Relaxed surfaces of GeC12Si11 (Pmc21)

Miller indices refer to the conventional cell with roughly a = 3.1 Å, b = 32.0 Å, c = 5.1 Å. A slab's termination, or an adsorbate's site, needn't be the most stable one. Unless it was free, the lattice is the bulk crystal's, which may come from another functional.

A (010) slab (24 C, 2 Ge and 22 Si atoms), relaxed in r2SCAN+rVV10:
48
Lattice="3.0841 0 0 0 5.0657 0 0 0 44.1153" pbc="T T F"
C 0 0.621 7.053
Ge 0 2.425 7.141
Si 1.542 0.033 7.809
C 1.542 3.236 7.892
C 1.542 0.628 9.654
Si 1.542 2.514 9.682
Si 0 0.007 10.53
C 0 3.166 10.539
C 0 0.628 12.316
Si 0 2.528 12.318
Si 1.542 0 13.198
C 1.542 3.162 13.196
C 1.542 0.629 14.974
Si 1.542 2.531 14.972
C 0 3.162 15.854
Si 0 5.065 15.857
C 0 0.629 17.631
Si 0 2.531 17.629
C 1.542 3.162 18.512
Si 1.542 5.065 18.514
C 1.542 0.629 20.288
Si 1.542 2.532 20.286
C 0 3.162 21.169
Si 0 5.065 21.172
C 0 0.629 22.946
Si 0 2.532 22.944
C 1.542 3.162 23.827
Si 1.542 5.064 23.829
C 1.542 0.629 25.604
Si 1.542 2.532 25.601
C 0 3.162 26.484
Si 0 5.064 26.487
C 0 0.629 28.261
Si 0 2.532 28.259
C 1.542 3.162 29.142
Si 1.542 5.064 29.144
C 1.542 0.63 30.919
Si 1.542 2.533 30.918
C 0 3.161 31.799
Si 0 5.061 31.797
C 0 0.633 33.577
Si 0 2.54 33.585
Si 1.542 5.047 34.433
C 1.542 3.161 34.461
C 1.542 0.704 36.223
Si 1.542 2.566 36.307
Ge 0 4.958 36.974
C 0 3.154 37.063

A (160) slab (96 C, 8 Ge and 88 Si atoms), relaxed in r2SCAN+rVV10:
192
Lattice="5.0657 0 0 0 37.0101 0 0 0 22.8725" pbc="T T F"
C 3.146 0.708 7
C 3.227 3.967 6.973
Ge 4.949 0.757 7.052
C 3.23 7.002 7.076
C 3.23 10.067 7.082
C 3.23 13.137 7.089
C 3.23 16.208 7.096
C 3.23 19.28 7.103
C 3.23 22.351 7.11
C 3.23 25.422 7.118
C 3.23 28.49 7.122
C 3.229 31.555 7.111
C 3.227 34.622 7.066
Si 4.938 3.934 7.191
Si 4.951 6.994 7.224
Si 4.951 10.065 7.23
Si 4.951 13.136 7.236
Si 4.951 16.208 7.243
Si 4.947 34.616 7.204
Si 4.951 19.279 7.25
Si 4.951 22.35 7.257
Si 4.951 25.421 7.266
Si 4.951 28.489 7.271
Si 4.951 31.553 7.257
Ge 2.55 2.361 7.724
C 0.694 36.164 7.728
Si 2.556 36.167 7.74
C 0.608 2.378 7.814
C 0.686 5.452 7.821
Si 2.577 5.46 7.775
C 0.689 8.528 7.83
Si 2.582 8.532 7.801
C 0.689 11.599 7.835
Si 2.581 11.601 7.806
C 0.688 14.671 7.842
Si 2.581 14.671 7.813
C 0.688 17.742 7.849
Si 2.581 17.742 7.82
Si 2.581 20.814 7.827
Si 2.582 23.885 7.834
Si 2.582 26.955 7.843
Si 2.582 30.025 7.842
C 0.686 33.094 7.845
Si 2.579 33.097 7.817
C 0.689 20.813 7.856
C 0.689 23.884 7.864
C 0.689 26.955 7.873
C 0.689 30.024 7.874
C 3.17 2.398 9.638
C 3.153 5.442 9.636
C 3.076 36.174 9.605
Ge 5.021 36.22 9.63
Si 5.029 2.367 9.651
Si 5.044 5.441 9.655
C 3.154 8.521 9.653
Si 5.044 8.52 9.662
C 3.153 11.594 9.659
Si 5.043 11.594 9.668
C 3.153 14.666 9.666
Si 5.043 14.666 9.674
C 3.153 17.738 9.673
Si 5.043 17.738 9.681
C 3.153 20.81 9.68
Si 5.043 20.81 9.688
C 3.153 23.882 9.687
Si 5.043 23.882 9.696
C 3.154 26.956 9.696
Si 5.044 26.955 9.705
C 3.154 30.029 9.697
Si 5.044 30.027 9.706
C 3.155 33.101 9.674
Si 5.04 33.093 9.679
C 0.554 0.833 10.544
Ge 2.51 0.798 10.516
C 0.629 3.9 10.512
Si 2.529 3.91 10.515
C 0.628 6.978 10.512
Si 2.532 6.979 10.514
C 0.628 10.055 10.52
Si 2.532 10.056 10.525
C 0.628 13.128 10.527
Si 2.532 13.128 10.532
C 0.627 16.2 10.534
Si 2.531 16.2 10.539
C 0.628 19.272 10.541
Si 2.531 19.272 10.546
C 0.628 22.344 10.548
C 0.642 34.622 10.504
Si 2.513 34.641 10.522
Si 2.532 22.344 10.553
C 0.628 25.416 10.555
Si 2.532 25.417 10.561
C 0.628 28.492 10.565
Si 2.532 28.492 10.567
C 0.627 31.567 10.559
Si 2.532 31.57 10.562
C 3.16 3.901 12.313
Si 5.065 3.898 12.31
C 3.161 6.976 12.308
Si 5.065 6.976 12.305
C 3.161 10.052 12.317
Si 5.065 10.051 12.312
C 3.16 13.124 12.324
Si 5.064 13.124 12.319
C 3.16 16.196 12.331
Si 5.064 16.196 12.326
C 3.16 19.268 12.339
Si 5.064 19.268 12.333
C 3.16 22.34 12.346
Si 5.064 22.34 12.34
Si 5.064 25.412 12.347
C 3.087 34.635 12.329
C 3.175 0.846 12.369
Si 5.046 0.827 12.351
C 3.161 25.413 12.353
C 3.16 28.49 12.36
Si 5.065 28.489 12.359
C 3.162 31.568 12.36
Si 5.062 31.558 12.358
Ge 5.043 34.67 12.356
C 0.622 2.367 13.199
Si 2.507 2.375 13.194
C 0.621 5.439 13.176
Si 2.511 5.441 13.166
C 0.621 8.512 13.177
Si 2.511 8.513 13.167
C 0.621 11.586 13.185
Si 2.51 11.586 13.177
C 0.621 14.658 13.193
Si 2.51 14.658 13.184
C 0.62 17.73 13.2
Si 2.51 17.73 13.191
C 0.62 20.802 13.207
Si 2.51 20.802 13.198
C 0.621 23.874 13.213
Si 2.51 23.875 13.205
C 0.621 26.947 13.219
Si 2.511 26.949 13.211
C 0.62 30.026 13.237
Si 2.511 30.027 13.217
C 0.637 33.07 13.234
Si 2.496 33.101 13.222
Ge 2.488 36.258 13.242
C 0.543 36.304 13.268
C 3.219 2.374 15.027
Si 0.049 5.443 15.03
C 3.222 5.444 14.999
Si 0.049 8.513 15.03
C 3.222 8.513 14.999
Si 0.049 11.583 15.038
C 3.222 11.584 15.009
Si 0.049 14.654 15.046
C 3.221 14.655 15.016
C 3.221 17.726 15.023
C 3.221 20.797 15.03
C 3.221 23.869 15.037
C 3.222 26.94 15.042
Si 0.046 2.371 15.056
Si 0.049 17.726 15.053
Si 0.048 20.797 15.06
Si 0.049 23.867 15.066
Si 0.049 26.936 15.071
Si 0.044 30.008 15.098
C 3.219 30.016 15.051
Ge 0.017 33.107 15.149
C 3.14 33.09 15.058
Si 0.023 36.311 15.133
C 3.227 36.314 15.145
Si 2.418 3.915 15.616
Si 2.418 6.979 15.602
Si 2.418 10.047 15.606
Si 2.418 13.118 15.615
Si 2.418 16.189 15.622
Si 2.418 19.26 15.63
Si 2.418 22.332 15.636
Si 2.418 25.403 15.642
Si 2.418 28.474 15.648
Si 2.414 0.852 15.669
Si 2.405 31.534 15.682
C 0.694 0.846 15.807
C 0.697 3.913 15.761
C 0.697 6.978 15.75
C 0.697 10.046 15.754
C 0.697 13.117 15.762
C 0.697 16.188 15.77
C 0.697 19.26 15.777
C 0.697 22.331 15.784
C 0.697 25.401 15.79
C 0.697 28.466 15.797
Ge 2.416 34.711 15.82
C 0.694 31.501 15.9
C 0.613 34.76 15.873

A (130) slab (96 C, 8 Ge and 88 Si atoms), relaxed in r2SCAN+rVV10 with the first 72 atoms held:
192
Lattice="5.0657 0 0 0 33.3607 0 0 0 25.5299" pbc="T T F"
Si 5.049 1.35 10.687
C 3.182 1.377 10.695
Si 0.003 12.42 10.673
C 3.166 12.419 10.672
Si 0.002 23.488 10.658
C 3.166 23.488 10.658
C 0.633 25.192 11.15
Si 2.535 25.193 11.15
C 0.633 3.05 11.178
Si 2.531 3.06 11.181
C 0.633 14.125 11.165
Si 2.536 14.123 11.164
Si 0.002 9.439 11.417
C 3.166 9.438 11.417
Si 0.003 20.508 11.402
C 3.166 20.507 11.402
C 3.094 31.583 11.39
Ge 5.045 31.623 11.401
Ge 2.512 0.027 11.91
C 0.561 0.067 11.922
C 0.633 11.143 11.909
Si 2.535 11.142 11.909
C 0.633 22.212 11.894
Si 2.535 22.211 11.894
Si 0.003 17.527 12.147
C 3.166 17.525 12.147
C 3.166 28.6 12.133
Si 5.064 28.59 12.13
Si 0.002 6.457 12.162
C 3.165 6.458 12.162
C 0.633 19.231 12.639
Si 2.535 19.23 12.639
C 0.649 30.273 12.616
Si 2.516 30.3 12.624
C 0.633 8.162 12.654
Si 2.535 8.162 12.654
Si 0.001 3.474 12.905
C 3.165 3.478 12.907
Si 0.003 14.546 12.892
C 3.166 14.544 12.891
Si 0.002 25.613 12.876
C 3.165 25.615 12.877
C 0.633 5.179 13.398
Si 2.535 5.182 13.398
Si 2.536 16.249 13.383
C 0.633 16.25 13.384
C 0.632 27.316 13.368
Si 2.534 27.321 13.369
Si 0.003 11.565 13.636
C 3.166 11.563 13.636
Si 0.002 22.633 13.621
C 3.166 22.633 13.621
C 3.182 0.522 13.658
Si 5.049 0.494 13.65
C 0.633 2.195 14.141
Si 2.531 2.205 14.144
C 0.633 13.269 14.128
Si 2.536 13.268 14.128
C 0.633 24.337 14.113
Si 2.535 24.338 14.113
Si 0.002 8.583 14.38
C 3.166 8.583 14.38
Si 0.003 19.652 14.366
C 3.166 19.651 14.365
C 3.094 30.728 14.353
Ge 5.045 30.768 14.364
C 0.633 10.288 14.872
Si 2.535 10.287 14.872
C 0.633 21.357 14.858
Si 2.535 21.356 14.857
Ge 2.512 32.532 14.874
C 0.561 32.572 14.885
C 3.262 5.234 7.022
C 3.264 16.271 7.019
C 3.264 27.34 7.006
Si 4.989 5.324 7.227
Si 4.992 16.368 7.218
Si 4.992 27.434 7.2
C 0.73 6.879 7.527
C 0.731 17.926 7.512
C 0.731 28.991 7.487
Si 2.463 6.69 7.65
Si 2.465 17.735 7.636
Si 2.464 28.806 7.616
C 3.234 2.265 7.701
C 3.238 13.287 7.798
C 3.238 24.357 7.786
Si 4.946 2.288 7.919
Si 4.96 13.325 7.943
Si 4.96 24.394 7.929
Si 2.581 3.905 8.111
C 0.692 14.959 8.147
Si 2.586 14.95 8.123
C 0.692 26.027 8.132
Si 2.586 26.021 8.109
C 0.688 3.911 8.154
C 3.233 21.374 8.536
C 3.149 32.481 8.495
C 3.233 10.306 8.55
Ge 4.957 32.535 8.558
Si 4.958 10.338 8.706
Si 4.958 21.406 8.691
Ge 2.559 0.898 8.833
C 0.615 0.932 8.904
C 0.696 11.979 8.901
Si 2.59 11.976 8.879
C 0.696 23.047 8.887
Si 2.59 23.044 8.865
Si 0.024 29.471 9.124
Si 0.025 7.334 9.17
C 3.201 7.341 9.21
Si 0.027 18.398 9.152
C 3.201 18.405 9.19
C 3.202 29.49 9.167
Si 2.566 20.1 9.647
C 0.681 31.146 9.611
Si 2.544 31.185 9.614
C 0.676 9.011 9.691
Si 2.566 9.035 9.664
C 0.676 20.076 9.673
C 3.158 4.332 9.931
C 3.161 15.403 9.927
Si 5.057 15.413 9.944
C 3.16 26.478 9.913
Si 5.058 26.484 9.928
Si 5.056 4.344 9.955
C 0.636 6.045 10.439
Si 2.539 6.028 10.441
C 0.637 17.114 10.425
Si 2.54 17.097 10.429
C 0.636 28.19 10.405
Si 2.539 28.176 10.411
Si 0.006 5.604 15.117
C 3.168 5.588 15.122
Si 0.007 16.679 15.102
C 3.17 16.661 15.105
Si 0.004 27.745 15.097
C 3.17 27.74 15.094
C 0.627 7.3 15.617
Si 2.524 7.292 15.601
C 0.628 18.373 15.603
Si 2.525 18.363 15.586
C 0.642 29.417 15.622
Si 2.509 29.437 15.598
C 3.209 24.769 15.84
Si 0.031 2.591 15.902
C 3.205 2.619 15.876
Si 0.034 13.675 15.884
C 3.209 13.698 15.857
Si 0.034 24.745 15.87
C 0.669 15.371 16.34
C 0.668 26.44 16.335
C 0.667 4.29 16.356
Si 2.558 4.302 16.395
Si 2.56 15.378 16.378
Si 2.56 26.448 16.361
C 3.229 10.727 16.644
C 3.229 21.798 16.629
Si 0.057 10.731 16.666
Si 0.057 21.801 16.651
Si 0.032 33.005 16.703
C 3.234 33.019 16.717
Si 2.426 12.369 16.84
Si 2.426 23.44 16.824
Si 2.423 1.29 16.867
C 0.698 1.31 17.011
C 0.701 12.401 16.995
C 0.7 23.47 16.98
C 3.225 7.745 17.398
Si 0.053 7.754 17.421
Si 0.054 18.826 17.408
C 3.225 18.817 17.384
C 3.141 29.859 17.407
Ge 0.021 29.9 17.485
Si 2.427 9.38 17.601
Si 2.427 20.451 17.587
C 0.705 9.417 17.745
C 0.705 20.489 17.731
Ge 2.425 31.615 17.748
C 0.621 31.676 17.799
Si 4.997 4.966 17.909
Si 4.998 16.041 17.894
Si 5 27.076 17.911
C 3.263 4.777 18.033
C 3.264 15.85 18.018
C 3.264 26.899 18.004
Si 2.459 6.335 18.326
Si 2.46 17.407 18.312
Si 2.441 28.432 18.35
C 0.731 6.432 18.523
C 0.732 17.505 18.511
C 0.728 28.498 18.63

A (120) slab (96 C, 8 Ge and 88 Si atoms), relaxed in r2SCAN+rVV10:
192
Lattice="5.0657 0 0 0 32.6401 0 0 0 25.3604" pbc="T T F"
C 3.247 2.201 6.863
C 3.251 10.254 7.011
C 3.251 18.379 7.012
C 3.25 26.489 6.998
Si 4.96 2.291 7.138
Si 4.979 10.368 7.201
Si 4.979 18.493 7.202
Si 4.978 26.6 7.185
C 0.717 28.177 7.333
C 0.719 3.848 7.356
C 0.719 11.946 7.36
C 0.718 20.071 7.362
Si 2.455 3.68 7.461
Si 2.453 11.767 7.499
Si 2.452 19.892 7.501
Si 2.451 28.004 7.476
C 3.135 31.738 7.993
Ge 2.54 0.902 8.123
C 3.222 7.346 8.074
C 3.221 15.47 8.075
C 3.221 23.591 8.075
Ge 4.944 31.806 8.058
C 0.594 0.951 8.2
Si 4.949 7.394 8.228
C 0.679 9.045 8.247
Si 2.574 9.037 8.226
Si 4.948 15.518 8.227
C 0.678 17.17 8.248
Si 2.573 17.161 8.227
Si 4.948 23.639 8.227
C 0.678 25.288 8.244
Si 2.572 25.281 8.222
Si 0.012 28.809 8.917
Si 0.017 4.444 8.954
C 3.191 4.451 8.975
Si 0.017 12.564 8.952
C 3.19 12.573 8.988
Si 0.016 20.689 8.954
C 3.19 20.698 8.99
C 3.19 28.83 8.956
C 0.665 30.522 9.244
Si 2.528 30.558 9.242
C 0.663 6.159 9.334
Si 2.554 6.179 9.298
C 0.661 14.281 9.331
Si 2.553 14.301 9.3
C 0.661 22.406 9.334
Si 2.552 22.426 9.301
C 3.168 1.556 9.933
Si 5.035 1.537 9.966
C 3.153 9.648 9.983
Si 5.051 9.658 9.999
C 3.153 17.774 9.983
Si 5.05 17.785 9.999
C 3.153 25.907 9.975
Si 5.051 25.914 9.99
C 0.63 3.269 10.327
Si 2.529 3.263 10.323
C 0.628 11.397 10.333
Si 2.532 11.382 10.339
C 0.628 19.523 10.334
Si 2.531 19.508 10.34
Si 2.531 27.645 10.325
C 0.627 27.657 10.317
C 3.159 6.727 11.021
Si 5.055 6.734 11.027
C 3.159 14.856 11.02
Si 5.054 14.862 11.024
C 3.158 22.987 11.02
Si 5.054 22.992 11.024
C 3.08 31.107 10.979
Ge 5.029 31.158 10.984
Ge 2.51 0.322 11.291
C 0.552 0.364 11.31
C 0.628 8.481 11.32
Si 2.534 8.48 11.321
C 0.628 16.608 11.319
Si 2.534 16.607 11.321
C 0.628 24.741 11.317
Si 2.534 24.741 11.318
C 3.16 3.835 12.009
Si 5.061 3.829 12.012
C 3.161 11.967 12.013
Si 5.06 11.964 12.012
C 3.161 20.096 12.013
Si 5.06 20.092 12.012
C 3.161 28.227 12.004
Si 5.057 28.215 12.003
C 0.639 29.934 12.338
Si 2.509 29.959 12.344
C 0.628 5.57 12.355
Si 2.529 5.573 12.355
C 0.628 13.702 12.354
Si 2.528 13.704 12.355
C 0.628 21.831 12.354
Si 2.528 21.833 12.355
Si 5.042 0.933 13.016
C 3.172 0.957 13.022
C 3.161 9.06 13.007
Si 5.061 9.059 13.006
C 3.161 17.19 13.006
Si 5.061 17.188 13.005
C 3.161 25.322 13.005
Si 5.061 25.319 13.005
C 0.628 10.796 13.348
Si 2.528 10.8 13.348
C 0.628 18.925 13.348
Si 2.528 18.928 13.348
Si 2.528 27.062 13.348
C 0.628 2.664 13.357
Si 2.524 2.677 13.357
C 0.627 27.057 13.351
Si 0.001 6.151 14.042
C 3.161 6.151 14.044
Si 0.001 14.285 14.04
C 3.161 14.284 14.041
Si 0.001 22.412 14.04
C 3.161 22.41 14.04
C 3.085 30.527 14.05
Ge 5.043 30.57 14.07
C 0.625 7.905 14.34
Si 2.522 7.9 14.336
C 0.626 16.036 14.34
Si 2.521 16.03 14.336
C 0.626 24.164 14.339
Si 2.522 24.157 14.334
C 0.547 32.425 14.381
Ge 2.496 32.374 14.376
C 3.159 3.235 15.043
Si 5.064 3.247 15.036
C 3.161 11.369 15.026
Si 5.064 11.384 15.02
C 3.161 19.495 15.028
Si 5.065 19.51 15.021
C 3.162 27.623 15.033
Si 5.061 27.629 15.037
C 0.62 4.985 15.385
Si 2.518 4.978 15.37
C 0.62 13.117 15.377
Si 2.518 13.107 15.362
C 0.621 21.244 15.377
Si 2.518 21.233 15.362
C 0.635 29.336 15.427
Si 2.502 29.354 15.395
C 3.194 8.486 16.027
C 3.194 16.611 16.029
C 3.195 24.732 16.026
Si 5.061 0.334 16.118
C 3.198 0.37 16.116
Si 0.02 8.465 16.059
Si 0.02 16.59 16.061
Si 0.021 24.713 16.062
C 0.657 2.061 16.404
Si 2.545 2.083 16.443
C 0.657 10.194 16.371
Si 2.549 10.203 16.406
C 0.658 18.319 16.372
Si 2.549 18.328 16.408
C 0.658 26.44 16.385
Si 2.55 26.448 16.407
Si 0.04 5.611 17.138
C 3.211 5.603 17.117
Si 2.415 7.253 17.133
Si 0.04 13.731 17.133
C 3.211 13.722 17.113
Si 2.416 15.373 17.133
C 3.212 21.846 17.113
Si 0.041 21.855 17.134
Si 2.417 23.497 17.132
C 3.127 29.941 17.161
Ge 0.007 29.99 17.237
C 0.688 7.301 17.286
C 0.688 15.422 17.285
C 0.689 23.545 17.286
Ge 2.411 31.726 17.303
C 0.602 31.794 17.368
Si 4.984 2.888 17.884
Si 4.985 10.999 17.86
Si 4.986 19.125 17.861
Si 4.987 27.212 17.9
C 3.25 2.715 18.028
C 3.251 10.821 17.998
C 3.252 18.946 18
C 3.251 27.044 18.005
Si 2.445 4.292 18.175
Si 2.446 12.399 18.159
Si 2.446 20.524 18.16
Si 2.427 28.6 18.222
C 0.718 12.513 18.348
C 0.719 20.638 18.349
C 0.717 4.403 18.362
C 0.714 28.691 18.498

A (010) slab (48 C, 4 Ge and 44 Si atoms), relaxed in r2SCAN+rVV10 with the first 52 atoms held:
96
Lattice="3.0841 0 0 0 5.0657 0 0 0 76.1674" pbc="T T F"
Si 0 0.003 21.171
C 0 3.166 21.17
C 0 0.633 22.946
Si 0 2.536 22.944
Si 1.542 0.003 23.829
C 1.542 3.166 23.827
C 1.542 0.633 25.603
Si 1.542 2.535 25.602
Si 0 0.003 26.487
C 0 3.166 26.485
C 0 0.633 28.26
Si 0 2.535 28.26
Si 1.542 0.002 29.144
C 1.542 3.166 29.143
C 1.542 0.633 30.917
Si 1.542 2.535 30.918
Si 0 0.002 31.8
C 0 3.165 31.803
C 0 0.632 33.573
Si 0 2.534 33.578
C 1.542 3.166 34.464
Si 1.542 5.064 34.453
C 1.542 0.649 36.205
Si 1.542 2.516 36.234
C 0 3.094 37.124
Ge 0 5.045 37.165
C 0 0.561 39.043
Ge 0 2.512 39.002
Si 1.542 5.049 39.934
C 1.542 3.182 39.962
C 1.542 0.633 41.703
Si 1.542 2.531 41.714
Si 0 0.001 42.59
C 0 3.165 42.594
C 0 0.633 44.365
Si 0 2.535 44.367
Si 1.542 0.002 45.249
C 1.542 3.165 45.25
C 1.542 0.633 47.024
Si 1.542 2.535 47.024
Si 0 0.002 47.908
C 0 3.166 47.907
C 0 0.633 49.682
Si 0 2.535 49.681
Si 1.542 0.003 50.566
C 1.542 3.166 50.564
C 1.542 0.633 52.34
Si 1.542 2.536 52.338
Si 0 0.003 53.224
C 0 3.166 53.222
C 0 0.633 54.998
Si 0 2.536 54.996
C 0 0.631 7.061
Ge 0 2.435 7.148
Si 1.542 0.042 7.816
C 1.542 3.246 7.899
C 1.542 0.637 9.661
Si 1.542 2.523 9.688
Si 0 0.016 10.536
C 0 3.175 10.544
C 0 0.636 12.322
Si 0 2.536 12.323
Si 1.542 0.008 13.202
C 1.542 3.17 13.2
C 1.542 0.636 14.978
Si 1.542 2.538 14.975
Si 0 0.006 15.86
C 0 3.169 15.857
C 0 0.636 17.634
Si 0 2.538 17.631
Si 1.542 0.005 18.516
C 1.542 3.168 18.513
C 1.542 0.635 20.29
Si 1.542 2.537 20.287
Si 1.542 0.004 55.881
C 1.542 3.168 55.878
C 1.542 0.636 57.654
Si 1.542 2.538 57.652
Si 0 0.005 58.537
C 0 3.169 58.534
C 0 0.636 60.311
Si 0 2.538 60.308
Si 1.542 0.005 61.192
C 1.542 3.169 61.19
C 1.542 0.637 62.967
Si 1.542 2.541 62.965
Si 0 0.003 63.845
C 0 3.169 63.846
C 0 0.642 65.623
Si 0 2.549 65.631
C 1.542 3.17 66.507
Si 1.542 5.056 66.479
C 1.542 0.713 68.269
Si 1.542 2.575 68.351
Ge 0 4.967 69.019
C 0 3.164 69.107
